Relaxed point defects in HfO2 (Pca21)

Each is one defect in a periodic cell, named by the atoms that it adds and removes. Nearby atoms may have rearranged, and its site needn't be the most stable one. Unless it was free, the lattice is the bulk crystal's, which may come from another functional.

One interstitial Pd atom (Hf32O64Pd, charge +2), loosely relaxed in r2SCAN:
97
Lattice="10.4936 0 0 5.2468 -10.0611 0 5.2468 0 -10.1195" pbc="T T T"
Hf 10.584 -8.882 -10.086
Hf 16.244 -8.797 -10.069
Hf 13.319 -1.195 -10.105
Hf 8.003 -1.322 -10.033
Pd 13.695 -8.693 -9.859
O 14.812 -10.016 -8.958
O 11.922 -5.186 -8.859
O 17.169 -5.215 -8.861
O 14.535 -4.862 -8.855
O 9.304 -4.824 -8.856
O 19.84 -9.888 -8.816
O 12.083 -0.115 -8.827
O 6.672 -0.259 -8.748
O 13.744 -7.294 -8.384
O 11.167 -7.889 -8.292
O 16.509 -7.854 -8.271
O 8.596 -7.196 -8.336
O 5.98 -2.871 -8.327
O 11.235 -2.826 -8.342
O 8.603 -2.212 -8.282
O 13.856 -2.2 -8.314
Hf 10.311 -6.193 -7.578
Hf 15.596 -6.186 -7.584
Hf 7.7 -3.88 -7.566
Hf 12.944 -3.84 -7.563
Hf 5.08 -1.213 -7.564
Hf 18.274 -8.861 -7.51
Hf 10.369 -1.213 -7.532
Hf 12.763 -8.888 -7.363
O 14.274 -9.904 -6.362
O 9.059 -9.905 -6.27
O 6.443 -5.235 -6.332
O 11.699 -5.22 -6.327
O 9.074 -4.854 -6.318
O 14.328 -4.853 -6.339
O 11.683 -0.173 -6.32
O 6.378 -0.176 -6.236
O 14.97 -7.24 -5.868
O 9.748 -7.23 -5.805
O 7.146 -2.861 -5.783
O 12.382 -2.855 -5.796
O 4.513 -2.205 -5.779
O 9.775 -2.181 -5.764
O 7.145 -7.891 -5.731
O 12.334 -7.863 -5.683
Hf 15.872 -8.886 -5.089
Hf 5.407 -3.862 -5.061
Hf 10.589 -8.881 -4.961
Hf 8.041 -6.204 -5.035
Hf 13.291 -6.174 -5.045
Hf 10.648 -3.865 -5.042
Hf 8.023 -1.194 -5.031
Hf 13.275 -1.211 -5.038
O 14.519 -9.865 -3.807
O 6.647 -5.209 -3.802
O 11.898 -5.219 -3.804
O 9.268 -4.842 -3.796
O 14.521 -4.842 -3.811
O 6.646 -0.195 -3.769
O 11.868 -0.213 -3.812
O 9.248 -9.886 -3.737
O 5.931 -7.874 -3.296
O 8.6 -7.221 -3.26
O 13.843 -7.196 -3.278
O 11.198 -2.854 -3.251
O 5.949 -2.839 -3.264
O 3.334 -2.183 -3.254
O 11.199 -7.899 -3.195
O 8.579 -2.153 -3.244
Hf 7.624 -8.899 -2.645
Hf 12.98 -8.898 -2.57
Hf 12.942 -3.866 -2.553
Hf 7.694 -3.828 -2.563
Hf 5.08 -6.191 -2.535
Hf 10.349 -6.196 -2.521
Hf 5.076 -1.202 -2.5
Hf 10.326 -1.165 -2.512
O 8.885 -9.906 -1.267
O 14.299 -9.867 -1.252
O 6.48 -5.169 -1.285
O 11.744 -5.2 -1.278
O 3.865 -4.813 -1.282
O 9.113 -4.75 -1.291
O 6.454 -0.175 -1.252
O 1.136 -0.091 -1.247
O 12.547 -7.837 -0.765
O 7.141 -7.702 -0.825
O 1.902 -2.872 -0.753
O 4.59 -7.173 -0.729
O 9.92 -7.084 -0.689
O 7.166 -2.84 -0.739
O 4.522 -2.176 -0.73
O 9.821 -2.154 -0.702
Hf 13.34 -6.134 -0.001
Hf 8.045 -5.976 -0.047
Hf 10.681 -3.858 -0.004
Hf 5.426 -3.829 -0.007

One interstitial Pd atom (Hf32O64Pd, charge +4), loosely relaxed in r2SCAN:
97
Lattice="10.4936 0 0 5.2468 -10.0611 0 5.2468 0 -10.1195" pbc="T T T"
Hf 10.667 -8.869 -10.083
Hf 8.052 -1.393 -10.106
Hf 13.463 -1.218 -10.057
Hf 16.547 -8.828 -9.937
Pd 13.88 -8.691 -9.914
O 15.09 -10.014 -9.034
O 12.524 -9.818 -9.007
O 14.525 -4.859 -8.85
O 15.092 -0.157 -8.914
O 17.795 -9.923 -8.824
O 11.894 -5.163 -8.825
O 17.169 -5.19 -8.841
O 9.296 -4.79 -8.838
O 13.796 -7.285 -8.493
O 6.058 -2.767 -8.452
O 8.635 -7.23 -8.448
O 11.25 -2.759 -8.37
O 11.218 -7.835 -8.253
O 13.876 -2.26 -8.267
O 8.595 -2.177 -8.313
O 16.559 -7.787 -8.172
Hf 10.272 -6.192 -7.589
Hf 15.584 -6.146 -7.574
Hf 7.694 -3.864 -7.575
Hf 12.9 -3.839 -7.532
Hf 10.315 -1.253 -7.464
Hf 5.072 -1.372 -7.4
Hf 18.321 -8.647 -7.264
Hf 12.879 -8.646 -7.206
O 14.235 -9.947 -6.372
O 6.388 -0.097 -6.379
O 9.017 -9.994 -6.283
O 6.408 -5.22 -6.3
O 11.64 -5.228 -6.3
O 9.025 -4.872 -6.29
O 14.303 -4.865 -6.317
O 11.626 -0.112 -6.349
O 9.495 -7.395 -5.973
O 14.711 -7.375 -6.036
O 7 -2.781 -5.891
O 12.291 -2.84 -5.814
O 9.68 -2.232 -5.78
O 4.416 -2.262 -5.671
O 12.162 -7.774 -5.594
O 17.469 -7.809 -5.605
Hf 15.78 -8.897 -5.082
Hf 7.962 -1.205 -5.056
Hf 10.522 -8.924 -5.002
Hf 7.996 -6.159 -4.97
Hf 13.244 -6.138 -5
Hf 5.384 -3.888 -4.994
Hf 10.6 -3.881 -5.019
Hf 13.192 -1.229 -5.012
O 9.176 -9.891 -3.759
O 14.442 -9.88 -3.826
O 6.622 -5.192 -3.758
O 11.839 -5.243 -3.772
O 9.257 -4.881 -3.77
O 14.473 -4.846 -3.793
O 6.565 -0.219 -3.83
O 11.786 -0.211 -3.842
O 8.581 -7.236 -3.255
O 13.841 -7.221 -3.324
O 11.186 -2.847 -3.283
O 8.548 -2.179 -3.303
O 5.881 -7.895 -3.24
O 11.137 -7.946 -3.21
O 5.941 -2.843 -3.233
O 3.295 -2.166 -3.209
Hf 7.582 -8.927 -2.675
Hf 12.951 -8.918 -2.592
Hf 12.909 -3.861 -2.553
Hf 5.05 -6.205 -2.504
Hf 10.338 -6.246 -2.526
Hf 7.697 -3.806 -2.504
Hf 5.077 -1.174 -2.511
Hf 10.292 -1.156 -2.531
O 8.873 -9.925 -1.299
O 6.461 -5.18 -1.255
O 11.685 -5.249 -1.253
O 9.109 -4.868 -1.281
O 3.848 -4.797 -1.283
O 1.14 -0.129 -1.274
O 14.317 -9.849 -1.249
O 6.496 -0.195 -1.242
O 12.574 -7.751 -0.886
O 7.234 -7.751 -0.783
O 12.389 -2.923 -0.772
O 4.531 -2.174 -0.753
O 9.8 -2.243 -0.819
O 4.631 -7.146 -0.711
O 7.205 -2.863 -0.692
O 9.872 -7.331 -0.59
Hf 13.356 -6.105 -0.017
Hf 7.979 -5.944 -0.007
Hf 10.671 -3.879 -0.021
Hf 5.435 -3.807 0

One interstitial Pd atom (Hf32O64Pd, charge -2), loosely relaxed in r2SCAN:
97
Lattice="10.4936 0 0 5.2468 -10.0611 0 5.2468 0 -10.1195" pbc="T T T"
Hf 15.921 -8.908 -10.089
Hf 18.526 -6.217 -10.098
Hf 13.207 -5.97 -10.11
Hf 15.926 -3.84 -10.108
Hf 13.279 -1.168 -10.085
Hf 8.012 -1.114 -10.072
Hf 10.6 -8.979 -9.973
Hf 10.552 -3.77 -10.046
O 17.127 -5.259 -8.858
O 14.638 -10.042 -8.823
O 19.732 -9.927 -8.78
O 11.837 -5.215 -8.813
O 9.238 -4.863 -8.826
O 14.489 -4.791 -8.847
O 11.925 -0.188 -8.84
O 6.538 -0.442 -8.729
O 16.396 -7.919 -8.282
O 8.531 -7.213 -8.297
O 11.197 -2.878 -8.254
O 8.581 -2.259 -8.31
O 5.895 -2.959 -8.235
O 13.787 -2.195 -8.244
O 11.038 -8.012 -8.085
O 13.767 -7.072 -8.092
Hf 12.877 -8.895 -7.618
Hf 18.184 -8.903 -7.564
Hf 10.306 -6.219 -7.568
Hf 15.526 -6.215 -7.571
Hf 7.66 -3.888 -7.57
Hf 12.935 -3.885 -7.526
Hf 5.047 -1.232 -7.512
Hf 10.322 -1.234 -7.521
O 9.054 -9.894 -6.293
O 14.287 -9.906 -6.333
O 6.443 -5.246 -6.3
O 11.689 -5.229 -6.293
O 9.071 -4.843 -6.312
O 14.327 -4.84 -6.272
O 6.418 -0.189 -6.252
O 11.702 -0.226 -6.331
O 7.153 -7.912 -5.803
O 9.788 -7.19 -5.824
O 15.044 -7.211 -5.753
O 7.156 -2.868 -5.767
O 12.412 -7.893 -5.679
O 12.391 -2.874 -5.745
O 4.527 -2.216 -5.718
O 9.77 -2.191 -5.714
Hf 15.868 -8.933 -5.112
Hf 8.053 -6.225 -5.075
Hf 10.646 -8.844 -5.028
Hf 13.336 -6.245 -4.984
Hf 5.415 -3.904 -5.009
Hf 10.663 -3.882 -5.015
Hf 7.999 -1.167 -5.041
Hf 13.289 -1.196 -5.027
O 9.291 -9.931 -3.816
O 14.512 -9.893 -3.797
O 6.719 -5.221 -3.769
O 11.929 -5.228 -3.768
O 9.286 -4.872 -3.783
O 6.656 -0.185 -3.757
O 11.878 -0.243 -3.816
O 14.586 -4.872 -3.734
O 8.784 -7.363 -3.516
O 16.387 -7.963 -3.416
O 5.962 -2.836 -3.263
O 11.253 -7.884 -3.2
O 13.876 -7.214 -3.16
O 11.184 -2.89 -3.202
O 3.321 -2.205 -3.232
O 8.561 -2.163 -3.22
Hf 7.661 -8.825 -2.656
Hf 12.964 -8.895 -2.51
Hf 10.317 -6.217 -2.516
Hf 12.976 -3.89 -2.487
Hf 7.67 -3.815 -2.503
Hf 5.072 -1.162 -2.529
Hf 10.324 -1.176 -2.518
Hf 5.268 -6.299 -2.395
O 7.185 -6.993 -1.707
O 9.114 -9.891 -1.333
O 11.7 -5.227 -1.256
O 9.103 -4.76 -1.282
O 1.163 -0.186 -1.278
O 14.31 -9.89 -1.244
O 3.799 -4.883 -1.217
O 6.337 -4.918 -1.214
O 6.453 -0.193 -1.245
O 12.439 -7.917 -0.675
O 9.827 -7.158 -0.703
O 1.908 -2.853 -0.684
O 7.153 -2.791 -0.667
O 4.496 -2.156 -0.74
O 9.796 -2.154 -0.671
O 4.642 -7.229 -0.605
Pd 7.832 -8.364 -0.09

One interstitial Pd atom (Hf32O64Pd, charge -4), loosely relaxed in r2SCAN:
97
Lattice="10.4936 0 0 5.2468 -10.0611 0 5.2468 0 -10.1195" pbc="T T T"
Hf 15.947 -8.853 -10.084
Hf 8.058 -1.138 -10.07
Hf 10.732 -3.793 -10.045
Hf 10.776 -8.862 -9.94
Pd 13.403 -8.195 -9.849
O 9.566 -0.172 -9.003
O 19.814 -9.87 -8.866
O 17.124 -5.254 -8.889
O 14.527 -5.015 -8.898
O 9.219 -4.82 -8.866
O 12.033 -0.174 -8.851
O 11.685 -5.526 -8.815
O 6.591 -0.416 -8.754
O 8.499 -7.177 -8.261
O 5.898 -2.972 -8.272
O 11.216 -2.895 -8.272
O 8.568 -2.231 -8.265
O 13.854 -2.201 -8.339
O 16.358 -7.945 -8.222
O 11.001 -8.053 -7.975
Hf 12.931 -3.973 -7.738
Hf 18.244 -8.915 -7.581
Hf 7.689 -3.892 -7.619
Hf 5.071 -1.219 -7.581
Hf 10.248 -6.202 -7.548
Hf 15.546 -6.228 -7.508
Hf 10.386 -1.235 -7.545
Hf 12.847 -8.785 -7.436
O 13.631 -6.916 -7.288
O 14.35 -9.867 -6.397
O 9.093 -9.899 -6.333
O 6.497 -5.261 -6.348
O 11.712 -5.216 -6.326
O 9.089 -4.843 -6.341
O 14.422 -4.72 -6.342
O 6.448 -0.212 -6.257
O 11.754 -0.225 -6.338
O 7.233 -7.939 -5.79
O 7.194 -2.883 -5.789
O 12.407 -2.842 -5.81
O 4.571 -2.172 -5.762
O 9.793 -2.181 -5.755
O 9.819 -7.192 -5.718
O 15.239 -7.116 -5.548
O 12.427 -7.999 -5.43
Hf 15.938 -8.926 -5.111
Hf 8.06 -6.217 -5.076
Hf 13.388 -6.233 -5.145
Hf 5.413 -3.901 -5.088
Hf 10.728 -3.855 -5.056
Hf 8.042 -1.161 -5.091
Hf 13.333 -1.234 -5.052
Hf 10.646 -8.901 -4.992
O 14.551 -9.881 -3.85
O 9.306 -4.849 -3.855
O 9.318 -9.937 -3.8
O 6.704 -5.255 -3.811
O 11.959 -5.239 -3.822
O 14.578 -4.875 -3.804
O 6.695 -0.223 -3.75
O 11.928 -0.241 -3.799
O 16.416 -7.997 -3.396
O 8.652 -7.257 -3.367
O 5.949 -2.831 -3.396
O 3.348 -2.219 -3.261
O 8.647 -2.142 -3.322
O 11.177 -7.917 -3.155
O 11.225 -2.869 -3.237
O 13.875 -7.204 -3.141
Hf 7.67 -3.751 -2.655
Hf 7.671 -8.847 -2.584
Hf 10.334 -6.196 -2.563
Hf 12.948 -8.873 -2.53
Hf 13.011 -3.912 -2.532
Hf 5.127 -1.214 -2.47
Hf 10.349 -1.147 -2.533
Hf 5.195 -6.35 -2.421
O 6.902 -7.286 -1.411
O 6.383 -4.915 -1.37
O 9.112 -4.658 -1.38
O 9.05 -9.912 -1.349
O 14.295 -9.908 -1.32
O 11.704 -5.204 -1.294
O 3.819 -4.929 -1.289
O 6.409 -0.083 -1.254
O 1.198 -0.073 -1.246
O 7.071 -2.539 -1.066
O 9.858 -7.127 -0.79
O 4.497 -2.224 -0.766
O 12.452 -7.877 -0.672
O 1.913 -2.857 -0.704
O 9.834 -2.139 -0.712
O 4.562 -7.224 -0.551
Hf 7.86 -5.759 -0.132
Hf 13.289 -6.18 -0.001
Hf 10.678 -3.858 -0.017
Hf 8.074 -1.167 -0.023

One interstitial Pd atom (Hf32O64Pd, charge -3, atomic moments summing to 0.8 μB), loosely relaxed in r2SCAN:
97
Lattice="10.4936 0 0 5.2468 -10.0611 0 5.2468 0 -10.1195" pbc="T T T"
Hf 16.017 -8.847 -10.1
Hf 8.036 -1.117 -10.064
Hf 10.875 -8.841 -9.987
Pd 13.593 -8.335 -9.504
O 9.612 -0.194 -9.072
O 19.845 -9.872 -8.89
O 11.859 -5.266 -8.921
O 17.121 -5.239 -8.918
O 14.457 -4.901 -8.915
O 9.254 -4.808 -8.882
O 12.065 -0.15 -8.867
O 6.597 -0.397 -8.734
O 11.23 -2.893 -8.352
O 8.526 -7.135 -8.269
O 5.897 -2.946 -8.294
O 8.569 -2.241 -8.274
O 13.833 -2.208 -8.311
O 16.449 -7.932 -8.223
O 11.035 -7.944 -8.063
Hf 18.269 -8.886 -7.607
Hf 15.415 -6.287 -7.567
Hf 10.291 -6.139 -7.594
Hf 7.648 -3.897 -7.621
Hf 12.96 -3.932 -7.613
Hf 10.379 -1.256 -7.587
Hf 5.076 -1.197 -7.59
Hf 12.784 -8.71 -7.274
O 13.46 -6.769 -7.15
O 14.32 -9.872 -6.419
O 6.444 -5.263 -6.37
O 9.059 -4.835 -6.362
O 11.741 -0.235 -6.371
O 9.087 -9.891 -6.344
O 11.654 -5.146 -6.347
O 14.405 -4.677 -6.297
O 6.403 -0.161 -6.234
O 7.241 -7.957 -5.786
O 9.831 -7.161 -5.77
O 7.168 -2.871 -5.787
O 12.397 -2.846 -5.83
O 9.779 -2.167 -5.758
O 4.573 -2.155 -5.739
O 15.211 -7.153 -5.602
O 12.414 -7.996 -5.313
Hf 15.94 -8.94 -5.137
Hf 8.027 -6.214 -5.116
Hf 13.389 -6.209 -5.088
Hf 5.424 -3.891 -5.056
Hf 8.021 -1.163 -5.086
Hf 13.31 -1.215 -5.095
Hf 10.589 -8.864 -4.96
Hf 10.669 -3.841 -5.05
O 14.527 -9.885 -3.871
O 9.273 -4.831 -3.861
O 9.254 -9.92 -3.824
O 6.71 -5.244 -3.812
O 11.948 -5.224 -3.843
O 14.589 -4.89 -3.781
O 6.642 -0.236 -3.766
O 11.903 -0.249 -3.83
O 16.422 -7.988 -3.412
O 8.634 -7.253 -3.398
O 5.963 -2.845 -3.275
O 3.332 -2.213 -3.297
O 8.594 -2.142 -3.276
O 11.204 -2.872 -3.244
O 11.146 -7.959 -3.113
O 13.872 -7.201 -3.123
Hf 7.679 -8.885 -2.621
Hf 12.957 -8.9 -2.564
Hf 10.341 -6.189 -2.598
Hf 7.687 -3.8 -2.593
Hf 12.992 -3.89 -2.533
Hf 5.067 -1.162 -2.527
Hf 10.338 -1.146 -2.534
Hf 5.196 -6.378 -2.426
O 9.076 -9.861 -1.364
O 9.132 -4.738 -1.377
O 14.321 -9.896 -1.345
O 6.911 -7.455 -1.32
O 11.729 -5.218 -1.317
O 6.411 -5.027 -1.337
O 3.837 -4.876 -1.27
O 6.466 -0.212 -1.262
O 1.231 -0.127 -1.275
O 9.833 -7.116 -0.874
O 4.497 -2.217 -0.818
O 12.476 -7.896 -0.705
O 1.922 -2.862 -0.721
O 7.189 -2.821 -0.727
O 9.835 -2.153 -0.728
O 4.579 -7.187 -0.557
Hf 7.99 -6.028 -0.178
Hf 13.291 -6.192 -0.012
Hf 10.693 -3.867 -0.027
Hf 5.374 -3.816 -0.037
Hf 8.09 -1.143 -0.025

One interstitial Pd atom (Hf32O64Pd, charge -1, atomic moments summing to 0.9 μB), loosely relaxed in r2SCAN:
97
Lattice="10.4936 0 0 5.2468 -10.0611 0 5.2468 0 -10.1195" pbc="T T T"
Hf 10.691 -8.882 -10.097
Hf 8.061 -1.181 -10.075
Pd 13.684 -8.284 -9.433
O 9.544 -0.123 -9.01
O 19.822 -9.877 -8.866
O 11.892 -5.235 -8.934
O 17.147 -5.224 -8.913
O 14.492 -4.931 -8.916
O 9.28 -4.832 -8.898
O 12.037 -0.156 -8.859
O 6.65 -0.266 -8.785
O 11.224 -2.877 -8.365
O 11.132 -7.897 -8.254
O 16.422 -7.903 -8.25
O 8.552 -7.175 -8.311
O 5.927 -2.905 -8.311
O 8.576 -2.233 -8.291
O 13.843 -2.207 -8.322
Hf 18.232 -8.881 -7.584
Hf 10.305 -6.168 -7.62
Hf 7.675 -3.891 -7.622
Hf 12.958 -3.906 -7.622
Hf 5.089 -1.186 -7.598
Hf 10.375 -1.243 -7.571
Hf 15.491 -6.242 -7.527
Hf 12.775 -8.77 -7.252
O 13.554 -6.858 -7.218
O 14.315 -9.86 -6.362
O 6.455 -5.238 -6.376
O 11.677 -5.178 -6.371
O 9.071 -4.844 -6.37
O 9.065 -9.887 -6.336
O 14.401 -4.681 -6.322
O 11.71 -0.204 -6.34
O 6.383 -0.176 -6.246
O 7.214 -7.932 -5.765
O 9.809 -7.192 -5.802
O 7.164 -2.86 -5.791
O 12.388 -2.847 -5.839
O 9.772 -2.173 -5.761
O 4.556 -2.138 -5.758
O 15.223 -7.104 -5.524
O 12.361 -7.981 -5.383
Hf 15.938 -8.907 -5.058
Hf 8.034 -6.205 -5.102
Hf 13.351 -6.212 -5.146
Hf 5.415 -3.858 -5.085
Hf 10.665 -3.861 -5.073
Hf 8.031 -1.172 -5.061
Hf 13.286 -1.204 -5.086
Hf 10.568 -8.883 -4.961
O 11.917 -5.231 -3.859
O 9.263 -4.833 -3.861
O 9.236 -9.909 -3.798
O 14.525 -9.875 -3.817
O 6.665 -5.226 -3.848
O 14.534 -4.857 -3.816
O 6.635 -0.229 -3.771
O 11.897 -0.222 -3.802
O 5.948 -7.944 -3.264
O 8.596 -7.219 -3.327
O 5.954 -2.858 -3.271
O 11.199 -2.869 -3.261
O 3.329 -2.203 -3.29
O 8.59 -2.142 -3.256
O 13.806 -7.188 -3.194
O 11.134 -7.967 -3.115
Hf 7.695 -8.894 -2.575
Hf 12.953 -8.9 -2.559
Hf 5.07 -6.256 -2.571
Hf 10.346 -6.194 -2.584
Hf 12.961 -3.882 -2.561
Hf 7.685 -3.817 -2.614
Hf 5.064 -1.177 -2.531
Hf 10.347 -1.164 -2.523
O 6.431 -5.14 -1.369
O 9.144 -4.729 -1.378
O 9.086 -9.893 -1.324
O 14.355 -9.863 -1.283
O 11.735 -5.22 -1.318
O 3.841 -4.857 -1.299
O 6.494 -0.239 -1.267
O 1.24 -0.152 -1.244
O 7.063 -7.717 -0.949
O 9.85 -7.113 -0.816
O 4.527 -2.216 -0.789
O 12.473 -7.906 -0.713
O 4.561 -7.19 -0.693
O 1.931 -2.87 -0.73
O 7.199 -2.876 -0.733
O 9.834 -2.149 -0.716
Hf 8 -5.975 -0.202
Hf 5.4 -3.845 -0.051
Hf 10.788 -8.888 -0.01
Hf 13.299 -6.194 -0.028
Hf 10.702 -3.868 -0.023
Hf 8.075 -1.181 -0.011

One interstitial Pd atom (Hf32O64Pd, charge +1, atomic moments summing to 1 μB), loosely relaxed in r2SCAN:
97
Lattice="10.4936 0 0 5.2468 -10.0611 0 5.2468 0 -10.1195" pbc="T T T"
Hf 10.615 -8.877 -10.098
Hf 16.167 -8.852 -10.076
Hf 13.322 -1.185 -10.111
Hf 8.043 -1.276 -10.048
Pd 13.63 -8.629 -9.824
O 11.906 -5.192 -8.858
O 17.151 -5.225 -8.859
O 9.291 -4.835 -8.858
O 14.525 -4.827 -8.863
O 9.54 -0.018 -8.949
O 19.837 -9.878 -8.837
O 12.064 -0.13 -8.837
O 6.667 -0.274 -8.747
O 11.171 -7.883 -8.298
O 16.477 -7.876 -8.282
O 8.584 -7.192 -8.323
O 5.965 -2.883 -8.313
O 11.233 -2.841 -8.336
O 8.6 -2.233 -8.287
O 13.849 -2.183 -8.307
O 13.76 -7.173 -8.23
Hf 10.31 -6.187 -7.58
Hf 15.57 -6.194 -7.587
Hf 7.69 -3.883 -7.571
Hf 12.951 -3.843 -7.572
Hf 5.085 -1.2 -7.575
Hf 18.256 -8.866 -7.536
Hf 10.369 -1.226 -7.533
Hf 12.792 -8.873 -7.382
O 14.286 -9.896 -6.358
O 9.067 -9.897 -6.303
O 6.446 -5.233 -6.32
O 11.704 -5.218 -6.326
O 9.077 -4.849 -6.32
O 14.333 -4.836 -6.329
O 11.693 -0.18 -6.323
O 6.391 -0.167 -6.244
O 9.762 -7.218 -5.803
O 15.005 -7.217 -5.811
O 7.152 -2.856 -5.78
O 12.384 -2.852 -5.8
O 4.525 -2.195 -5.779
O 7.161 -7.894 -5.748
O 12.352 -7.863 -5.68
O 9.775 -2.181 -5.75
Hf 15.888 -8.886 -5.088
Hf 5.414 -3.86 -5.052
Hf 13.285 -1.199 -5.056
Hf 10.601 -8.874 -4.981
Hf 8.039 -6.204 -5.042
Hf 13.306 -6.176 -5.043
Hf 10.656 -3.868 -5.041
Hf 8.026 -1.187 -5.034
O 9.252 -9.885 -3.788
O 14.525 -9.867 -3.809
O 6.662 -5.216 -3.791
O 11.91 -5.215 -3.8
O 14.54 -4.854 -3.796
O 9.276 -4.841 -3.795
O 6.649 -0.189 -3.772
O 11.882 -0.214 -3.806
O 5.934 -7.886 -3.314
O 8.604 -7.225 -3.27
O 13.837 -7.197 -3.259
O 5.956 -2.842 -3.264
O 3.338 -2.193 -3.277
O 11.195 -7.899 -3.197
O 11.201 -2.857 -3.246
O 8.583 -2.148 -3.237
Hf 7.646 -8.902 -2.62
Hf 12.974 -8.895 -2.555
Hf 7.689 -3.824 -2.551
Hf 5.094 -6.214 -2.519
Hf 10.34 -6.199 -2.517
Hf 12.954 -3.862 -2.539
Hf 5.066 -1.178 -2.512
Hf 10.336 -1.162 -2.518
O 8.981 -9.945 -1.328
O 14.323 -9.863 -1.261
O 11.73 -5.201 -1.275
O 6.458 -5.143 -1.279
O 3.848 -4.833 -1.274
O 9.099 -4.769 -1.288
O 6.476 -0.198 -1.256
O 1.173 -0.108 -1.245
O 7.054 -7.656 -0.91
O 12.501 -7.861 -0.75
O 4.529 -2.2 -0.754
O 4.545 -7.186 -0.72
O 9.894 -7.099 -0.69
O 1.915 -2.864 -0.741
O 7.177 -2.843 -0.722
O 9.824 -2.152 -0.708
Hf 13.313 -6.159 -0.001
Hf 8.029 -6.001 -0.036
Hf 10.682 -3.851 -0.001
Hf 5.415 -3.832 -0.003

One interstitial Pd atom (Hf32O64Pd, charge +3, atomic moments summing to 0.9 μB), loosely relaxed in r2SCAN:
97
Lattice="10.4936 0 0 5.2468 -10.0611 0 5.2468 0 -10.1195" pbc="T T T"
Hf 10.655 -8.879 -10.108
Hf 13.247 -5.974 -10.103
Hf 13.433 -1.207 -10.072
Hf 16.449 -8.837 -9.966
Pd 13.81 -8.702 -9.871
O 12.446 -9.882 -8.988
O 9.793 -0.002 -9.043
O 14.524 -4.804 -8.857
O 15.018 -0.117 -8.917
O 17.709 -9.949 -8.842
O 11.885 -5.166 -8.828
O 17.156 -5.196 -8.842
O 9.286 -4.796 -8.846
O 8.609 -7.211 -8.411
O 6.033 -2.78 -8.435
O 11.239 -2.776 -8.365
O 11.187 -7.842 -8.269
O 13.769 -7.136 -8.3
O 8.589 -2.186 -8.319
O 13.845 -2.228 -8.261
O 16.518 -7.809 -8.18
Hf 10.278 -6.177 -7.591
Hf 15.563 -6.142 -7.569
Hf 7.69 -3.86 -7.582
Hf 12.908 -3.842 -7.544
Hf 10.311 -1.255 -7.477
Hf 5.06 -1.351 -7.427
Hf 12.844 -8.671 -7.275
Hf 18.289 -8.685 -7.319
O 14.244 -9.905 -6.383
O 6.379 -0.112 -6.369
O 9.023 -9.967 -6.316
O 6.431 -5.221 -6.294
O 11.657 -5.233 -6.302
O 9.041 -4.852 -6.299
O 14.312 -4.832 -6.316
O 11.634 -0.131 -6.349
O 9.579 -7.336 -5.926
O 14.868 -7.277 -5.885
O 7.029 -2.787 -5.877
O 12.303 -2.846 -5.81
O 9.693 -2.212 -5.77
O 4.439 -2.243 -5.69
O 7.054 -7.852 -5.606
O 12.24 -7.808 -5.596
Hf 15.809 -8.889 -5.069
Hf 7.972 -1.188 -5.063
Hf 10.54 -8.908 -5.014
Hf 8.011 -6.162 -4.982
Hf 13.275 -6.143 -5.007
Hf 5.397 -3.882 -4.998
Hf 10.613 -3.879 -5.025
Hf 13.206 -1.217 -5.039
O 9.188 -9.888 -3.817
O 14.453 -9.877 -3.827
O 6.634 -5.205 -3.76
O 11.852 -5.242 -3.777
O 9.266 -4.879 -3.774
O 14.492 -4.851 -3.792
O 6.579 -0.214 -3.826
O 11.809 -0.224 -3.835
O 13.825 -7.209 -3.282
O 11.182 -2.859 -3.271
O 3.301 -2.186 -3.25
O 8.548 -2.175 -3.297
O 5.889 -7.912 -3.227
O 11.134 -7.944 -3.203
O 8.58 -7.232 -3.24
O 5.947 -2.857 -3.236
Hf 7.619 -8.943 -2.663
Hf 12.948 -8.912 -2.586
Hf 12.924 -3.864 -2.558
Hf 5.058 -6.213 -2.504
Hf 10.329 -6.237 -2.521
Hf 7.694 -3.814 -2.505
Hf 5.064 -1.166 -2.53
Hf 10.299 -1.164 -2.54
O 8.915 -10.015 -1.395
O 14.322 -9.844 -1.26
O 11.688 -5.251 -1.255
O 6.465 -5.19 -1.251
O 9.108 -4.868 -1.278
O 3.844 -4.814 -1.283
O 1.152 -0.146 -1.274
O 6.499 -0.206 -1.247
O 12.542 -7.773 -0.857
O 7.188 -7.749 -0.782
O 12.399 -2.917 -0.774
O 4.549 -2.209 -0.776
O 9.798 -2.23 -0.811
O 4.602 -7.156 -0.705
O 7.209 -2.871 -0.69
O 9.823 -7.298 -0.559
Hf 13.34 -6.116 -0.016
Hf 10.673 -3.872 -0.027
Hf 5.434 -3.826 -0.006
Hf 2.835 -1.369 -0.021
